Relaxed structures: Fm-3m Ag(111) on P63/mmc Li3P(10-10)

9 cells of Ag(111) on 2 of Li3P(10-10), with [1-10] along [1-210]; the film is strained by +0.4% and −2.5% in the plane and +1.0% along its normal. The learned potential PET-MAD placed the film on the substrate, for up to three pairs of terminations. DFT then relaxed up to 6 Å on each side of the interface, with the rest of the substrate held and the rest of the film rigid, and the same atoms of each slab alone.

The interface (Ag45Li84P28), relaxed in r2SCAN+rVV10:
157
Lattice="-8.4421 0 0 -4.221 -7.5338 0 0 0 50.4" pbc="T T F"
Li -6.325 -1.885 7.066
Li -2.104 -1.885 7.066
Li -8.44 -6.976 8.334
Li -4.219 -6.976 8.334
Li -8.445 -4.331 8.334
Li -4.224 -4.331 8.334
P -8.437 -1.886 8.278
P -4.216 -1.886 8.278
P -10.551 -5.652 9.337
P -6.33 -5.652 9.337
Li -6.334 -3.126 9.469
Li -2.113 -3.126 9.469
Li -6.329 -0.644 9.473
Li -2.108 -0.644 9.473
Li -8.441 -5.656 10.644
Li -4.22 -5.656 10.644
Li -8.441 -1.889 10.693
Li -4.219 -1.889 10.693
Li -10.555 -6.899 11.878
Li -6.334 -6.899 11.878
Li -10.553 -4.402 11.877
Li -6.332 -4.402 11.877
P -6.33 -1.883 11.899
P -2.109 -1.883 11.899
P -8.442 -5.65 13.09
P -4.221 -5.65 13.09
Li -8.442 -3.135 13.09
Li -4.221 -3.135 13.09
Li -8.442 -0.632 13.09
Li -4.221 -0.632 13.09
Li -10.553 -5.65 14.309
Li -6.332 -5.65 14.309
Li -6.332 -1.883 14.309
Li -2.111 -1.883 14.309
Li -8.442 -6.902 15.527
Li -4.221 -6.902 15.527
Li -8.442 -4.399 15.527
Li -4.221 -4.399 15.527
P -8.442 -1.883 15.527
P -4.221 -1.883 15.527
P -10.553 -5.65 16.746
P -6.332 -5.65 16.746
Li -6.332 -3.135 16.746
Li -2.111 -3.135 16.746
Li -6.332 -0.632 16.746
Li -2.111 -0.632 16.746
Li -8.442 -5.65 17.964
Li -4.221 -5.65 17.964
Li -8.442 -1.883 17.964
Li -4.221 -1.883 17.964
Li -10.553 -6.902 19.183
Li -6.332 -6.902 19.183
Li -10.553 -4.399 19.183
Li -6.332 -4.399 19.183
P -6.332 -1.883 19.183
P -2.111 -1.883 19.183
P -8.442 -5.65 20.401
P -4.221 -5.65 20.401
Li -8.442 -3.135 20.401
Li -4.221 -3.135 20.401
Li -8.442 -0.632 20.401
Li -4.221 -0.632 20.401
Li -10.553 -5.65 21.62
Li -6.332 -5.65 21.62
Li -6.332 -1.883 21.62
Li -2.111 -1.883 21.62
Li -8.442 -6.902 22.838
Li -4.221 -6.902 22.838
Li -8.442 -4.399 22.838
Li -4.221 -4.399 22.838
P -8.442 -1.883 22.838
P -4.221 -1.883 22.838
P -10.553 -5.65 24.057
P -6.332 -5.65 24.057
Li -6.332 -3.135 24.057
Li -2.111 -3.135 24.057
Li -6.332 -0.632 24.057
Li -2.111 -0.632 24.057
Li -8.442 -5.65 25.276
Li -4.221 -5.65 25.276
Li -8.442 -1.883 25.276
Li -4.221 -1.883 25.276
Li -10.553 -6.902 26.494
Li -6.332 -6.902 26.494
Li -10.553 -4.399 26.494
Li -6.332 -4.399 26.494
P -6.332 -1.883 26.494
P -2.111 -1.883 26.494
P -8.443 -5.672 27.637
Li -8.442 -0.684 27.649
Li -4.218 -0.657 27.555
P -4.225 -5.625 27.709
Li -4.224 -3.118 27.701
Li -8.439 -3.171 27.846
Li -10.522 -5.451 28.896
Li -6.37 -5.517 28.919
Li -6.311 -1.829 29.007
Li -2.132 -1.819 29.004
Li -8.507 -6.906 29.734
Li -4.188 -6.942 29.893
Li -4.23 -4.337 30.132
P -8.443 -1.895 30.186
P -4.221 -1.812 30.311
Li -8.435 -4.386 30.58
P -10.481 -5.702 31.307
P -6.394 -5.691 31.349
Li -6.227 -3.158 31.489
Li -2.209 -3.164 31.478
Li -6.615 -0.647 31.49
Li -1.823 -0.64 31.47
Li -8.435 -7.108 31.94
Li -4.206 -5.888 32.165
Ag -4.199 -2.031 33.65
Ag -8.415 -4.593 33.819
Ag -5.618 -4.567 33.87
Ag -2.772 -4.58 33.871
Ag -9.885 -7.1 33.99
Ag -6.958 -7.094 33.97
Ag -7.018 -2.095 33.965
Ag -1.387 -2.1 33.957
Ag -4.204 -7.222 34.179
Ag -4.211 -3.729 36.211
Ag -8.437 -6.25 36.278
Ag -9.839 -3.769 36.278
Ag -7.033 -3.764 36.283
Ag -5.613 -1.242 36.283
Ag -2.823 -1.234 36.27
Ag -11.253 -6.236 36.357
Ag -5.628 -6.231 36.353
Ag -8.442 -1.283 36.393
Ag -9.89 -5.41 38.653
Ag -7.076 -5.41 38.653
Ag -4.262 -5.41 38.653
Ag -8.483 -2.898 38.653
Ag -5.669 -2.898 38.653
Ag -2.855 -2.898 38.653
Ag -7.076 -0.387 38.653
Ag -4.262 -0.387 38.653
Ag -1.448 -0.387 38.653
Ag -9.891 -7.053 41.019
Ag -7.077 -7.053 41.019
Ag -4.263 -7.053 41.019
Ag -8.484 -4.542 41.019
Ag -5.67 -4.542 41.019
Ag -2.856 -4.542 41.019
Ag -7.077 -2.03 41.019
Ag -4.263 -2.03 41.019
Ag -1.449 -2.03 41.019
Ag -11.301 -6.188 43.41
Ag -8.487 -6.188 43.41
Ag -5.673 -6.188 43.41
Ag -9.894 -3.677 43.41
Ag -7.08 -3.677 43.41
Ag -4.266 -3.677 43.41
Ag -8.487 -1.166 43.41
Ag -5.673 -1.166 43.41
Ag -2.859 -1.166 43.41

The strained slab of Fm-3m Ag(111) alone (Ag45), relaxed in r2SCAN+rVV10:
45
Lattice="-8.4421 0 0 -4.221 -7.5338 0 0 0 23.04" pbc="T T F"
Ag -9.845 -7.1 6.767
Ag -7.03 -7.1 6.766
Ag -4.216 -7.1 6.764
Ag -8.437 -4.589 6.767
Ag -5.622 -4.589 6.765
Ag -2.808 -4.589 6.764
Ag -7.03 -2.076 6.766
Ag -4.218 -2.077 6.765
Ag -1.402 -2.077 6.764
Ag -11.251 -6.237 9.152
Ag -8.437 -6.237 9.153
Ag -5.622 -6.234 9.152
Ag -9.844 -3.725 9.152
Ag -7.029 -3.727 9.152
Ag -4.215 -3.726 9.152
Ag -8.435 -1.217 9.153
Ag -5.621 -1.214 9.152
Ag -2.809 -1.213 9.152
Ag -9.844 -5.364 11.52
Ag -7.029 -5.364 11.52
Ag -4.215 -5.364 11.52
Ag -8.437 -2.853 11.52
Ag -5.622 -2.853 11.52
Ag -2.808 -2.853 11.52
Ag -7.029 -0.342 11.52
Ag -4.215 -0.342 11.52
Ag -1.401 -0.342 11.52
Ag -9.844 -7.008 13.886
Ag -7.03 -7.008 13.886
Ag -4.216 -7.008 13.886
Ag -8.437 -4.496 13.886
Ag -5.623 -4.496 13.886
Ag -2.809 -4.496 13.886
Ag -7.03 -1.985 13.886
Ag -4.216 -1.985 13.886
Ag -1.402 -1.985 13.886
Ag -11.254 -6.143 16.276
Ag -8.44 -6.143 16.276
Ag -5.626 -6.143 16.276
Ag -9.847 -3.632 16.276
Ag -7.033 -3.632 16.276
Ag -4.219 -3.632 16.276
Ag -8.44 -1.121 16.276
Ag -5.626 -1.121 16.276
Ag -2.812 -1.121 16.276
